Relaxed crystal structures

GeS2 (P3221), relaxed in r2SCAN+rVV10:
{"group": "P3_221", "cell": {"a": 11.659, "c": 10.782}, "sites": [["Ge", "6c", 0.3945, 0.168, 0.687], ["Ge", "6c", 0.5087, 0.9772, 0.8247], ["S", "6c", 0.375, 0.3486, 0.6805], ["S", "3a", 0.1877, 0, "2/3"], ["S", "3a", 0.6394, 0, "2/3"], ["S", "6c", 0.4916, 0.1558, 0.8607], ["S", "6c", 0.5124, 0.2025, 0.5148]]}

GeS2 (I212121), relaxed in r2SCAN+rVV10:
{"group": "I2_12_12_1", "cell": {"a": 5.188, "b": 5.559, "c": 28.095}, "sites": [["Ge", "4c", 0, 0.25, 0.0413], ["Ge", "4c", 0, 0.25, 0.8762], ["Ge", "4c", 0, 0.25, 0.2083], ["S", "4b", 0.25, 0.5025, 0], ["S", "8d", 0.2464, 0.9969, 0.0832], ["S", "8d", 0.2618, 0.4962, 0.168], ["S", "4a", 0.2493, 0, 0.25]]}

GeSe2 (I212121), relaxed in r2SCAN+rVV10:
{"group": "I2_12_12_1", "cell": {"a": 5.521, "b": 5.831, "c": 29.323}, "sites": [["Ge", "4c", 0, 0.25, 0.0413], ["Ge", "4c", 0, 0.25, 0.8765], ["Ge", "4c", 0, 0.25, 0.2078], ["Se", "4b", 0.25, 0.5094, 0], ["Se", "8d", 0.2453, 0.9898, 0.0832], ["Se", "8d", 0.2637, 0.5037, 0.1681], ["Se", "4a", 0.2551, 0, 0.25]]}

GeS2 (I212121), relaxed in r2SCAN+rVV10:
{"group": "I2_12_12_1", "cell": {"a": 5.077, "b": 5.577, "c": 57.116}, "sites": [["Ge", "4c", 0, 0.25, 0.0208], ["Ge", "4c", 0, 0.25, 0.9376], ["Ge", "4c", 0, 0.25, 0.1039], ["Ge", "4c", 0, 0.25, 0.8545], ["Ge", "4c", 0, 0.25, 0.187], ["Ge", "4c", 0, 0.25, 0.7706], ["S", "4b", 0.25, 0.5023, 0], ["S", "8d", 0.2499, 0.9977, 0.0416], ["S", "8d", 0.2505, 0.5023, 0.0832], ["S", "8d", 0.2486, 0.9978, 0.1248], ["S", "8d", 0.254, 0.5025, 0.1665], ["S", "8d", 0.2388, 0.004, 0.209], ["S", "4a", 0.7534, 0, 0.25]]}

SnS2 (Pnma), relaxed in r2SCAN+rVV10:
{"group": "Pnma", "cell": {"a": 37.881, "b": 3.677, "c": 5.918}, "sites": [["Sn", "4c", 0.0418, 0.25, -0.0011], ["Sn", "4c", 0.8746, 0.25, 0.0071], ["Sn", "4c", 0.2098, 0.25, -0.0004], ["S", "4c", 0.9858, 0.25, 0.7536], ["S", "4c", 0.098, 0.25, 0.2433], ["S", "4c", 0.8181, 0.25, 0.7596], ["S", "4c", 0.9307, 0.25, 0.2499], ["S", "4c", 0.1534, 0.25, 0.7511], ["S", "4c", 0.7667, 0.25, 0.2537]]}

SnSe2 (Pnma), relaxed in r2SCAN+rVV10:
{"group": "Pnma", "cell": {"a": 39.656, "b": 3.847, "c": 6.19}, "sites": [["Sn", "4c", 0.0418, 0.25, 0.9997], ["Sn", "4c", 0.8749, 0.25, 0.004], ["Sn", "4c", 0.2093, 0.25, 1.0081], ["Se", "4c", 0.986, 0.25, 0.7462], ["Se", "4c", 0.0976, 0.25, 0.2529], ["Se", "4c", 0.819, 0.25, 0.7464], ["Se", "4c", 0.9307, 0.25, 0.2556], ["Se", "4c", 0.1534, 0.25, 0.7483], ["Se", "4c", 0.768, 0.25, 0.2588]]}

SnSe2 (C2/m), relaxed in r2SCAN+rVV10:
{"group": "C2/m", "cell": {"a": 33.024, "b": 3.814, "c": 6.586, "beta": 97.78}, "sites": [["Sn", "2a", 0, 0, 0], ["Sn", "4i", 0.099, 0, 0.3912], ["Sn", "4i", 0.6996, 0, 0.4632], ["Se", "4i", 0.0292, 0, 0.6175], ["Se", "4i", 0.5612, 0, 0.1137], ["Se", "4i", 0.6312, 0, 0.6559], ["Se", "4i", 0.1667, 0, 0.1976], ["Se", "4i", 0.2327, 0, 0.7287]]}

SnSe2 (P-1), relaxed in r2SCAN+rVV10:
{"group": "P-1", "cell": {"a": 3.848, "b": 6.413, "c": 16.426, "alpha": 97.23, "beta": 95.55, "gamma": 90.5}, "sites": [["Sn", "1a", 0, 0, 0], ["Sn", "2i", 0.1245, 0.4177, 0.1957], ["Sn", "2i", 0.2924, 0.5318, 0.6013], ["Se", "2i", 0.1043, 0.3872, 0.9468], ["Se", "2i", 0.1757, 0.2025, 0.3303], ["Se", "2i", 0.239, 0.7371, 0.4664], ["Se", "2i", 0.3478, 0.3207, 0.7373], ["Se", "2i", 0.4387, 0.8845, 0.8811]]}

SnSe2 (P-1), relaxed in r2SCAN+rVV10:
{"group": "P-1", "cell": {"a": 3.833, "b": 6.324, "c": 42.789, "alpha": 92.73, "beta": 92.13, "gamma": 90.23}, "sites": [["Sn", "1a", 0, 0, 0], ["Sn", "2i", 0.0732, 0.3779, 0.0751], ["Sn", "2i", 0.6042, 0.3882, 0.1523], ["Sn", "2i", 0.1368, 0.412, 0.2295], ["Sn", "2i", 0.6692, 0.4367, 0.3067], ["Sn", "2i", 0.2015, 0.4619, 0.384], ["Sn", "2i", 0.7338, 0.4873, 0.4613], ["Se", "2i", 0.8798, 0.6016, 0.0203], ["Se", "2i", 0.5817, 0.6295, 0.1002], ["Se", "2i", 0.1161, 0.6468, 0.1774], ["Se", "2i", 0.6489, 0.6702, 0.2549], ["Se", "2i", 0.1812, 0.6949, 0.3323], ["Se", "2i", 0.7135, 0.7202, 0.4096], ["Se", "2i", 0.2459, 0.7455, 0.487], ["Se", "2i", 0.5314, 0.0906, 0.0454], ["Se", "2i", 0.0917, 0.1328, 0.1259], ["Se", "2i", 0.6243, 0.1536, 0.2032], ["Se", "2i", 0.1571, 0.1784, 0.2808], ["Se", "2i", 0.6893, 0.2036, 0.3582], ["Se", "2i", 0.2218, 0.229, 0.4356]]}

SnSe2 (C2/m), relaxed in r2SCAN+rVV10:
{"group": "C2/m", "cell": {"a": 86.1, "b": 3.842, "c": 6.193, "beta": 89.97}, "sites": [["Sn", "2a", 0, 0, 0], ["Sn", "4i", 0.5383, 0, 0.4992], ["Sn", "4i", 0.077, 0, 0.4948], ["Sn", "4i", 0.6154, 0, 0.4987], ["Sn", "4i", 0.1539, 0, 0.4996], ["Sn", "4i", 0.6923, 0, 0.4999], ["Sn", "4i", 0.2308, 0, 0.5], ["Se", "4i", 0.0273, 0, 0.242], ["Se", "4i", 0.511, 0, 0.7465], ["Se", "4i", 0.051, 0, 0.7495], ["Se", "4i", 0.5896, 0, 0.7517], ["Se", "4i", 0.1281, 0, 0.7532], ["Se", "4i", 0.6666, 0, 0.7538], ["Se", "4i", 0.2051, 0, 0.754], ["Se", "4i", 0.7436, 0, 0.754], ["Se", "4i", 0.5642, 0, 0.2447], ["Se", "4i", 0.1027, 0, 0.2436], ["Se", "4i", 0.6411, 0, 0.2455], ["Se", "4i", 0.1795, 0, 0.2459], ["Se", "4i", 0.718, 0, 0.246]]}

SnSe2 (P2/m), relaxed in r2SCAN+rVV10:
{"group": "P2/m", "cell": {"a": 39.738, "b": 3.843, "c": 6.19, "beta": 89.97}, "sites": [["Sn", "1a", 0, 0, 0], ["Sn", "2n", 0.0831, 0.5, 0.4993], ["Sn", "2m", 0.1668, 0, 0.4951], ["Sn", "2n", 0.25, 0.5, 0.4991], ["Sn", "2m", 0.3333, 0, 0.4999], ["Sn", "2n", 0.4167, 0.5, 0.5001], ["Sn", "1g", 0.5, 0, 0.5], ["Se", "2m", 0.0592, 0, 0.242], ["Se", "2n", 0.0238, 0.5, 0.7464], ["Se", "2m", 0.1105, 0, 0.7497], ["Se", "2n", 0.1941, 0.5, 0.7521], ["Se", "2m", 0.2777, 0, 0.7536], ["Se", "2n", 0.3611, 0.5, 0.7542], ["Se", "2m", 0.4444, 0, 0.7542], ["Se", "2n", 0.139, 0.5, 0.2448], ["Se", "2m", 0.2226, 0, 0.2439], ["Se", "2n", 0.3057, 0.5, 0.2458], ["Se", "2m", 0.3889, 0, 0.246], ["Se", "2n", 0.4723, 0.5, 0.246]]}

SnSe2 (Pnma), relaxed in r2SCAN:
{"group": "Pnma", "cell": {"a": 39.785, "b": 3.864, "c": 6.383}, "sites": [["Sn", "4c", 0.0418, 0.25, 0.9985], ["Sn", "4c", 0.8748, 0.25, 0.007], ["Sn", "4c", 0.2096, 0.25, -0.0011], ["Se", "4c", 0.9858, 0.25, 0.7548], ["Se", "4c", 0.0979, 0.25, 0.2422], ["Se", "4c", 0.8182, 0.25, 0.7614], ["Se", "4c", 0.9308, 0.25, 0.249], ["Se", "4c", 0.1533, 0.25, 0.7522], ["Se", "4c", 0.7675, 0.25, 0.2575]]}
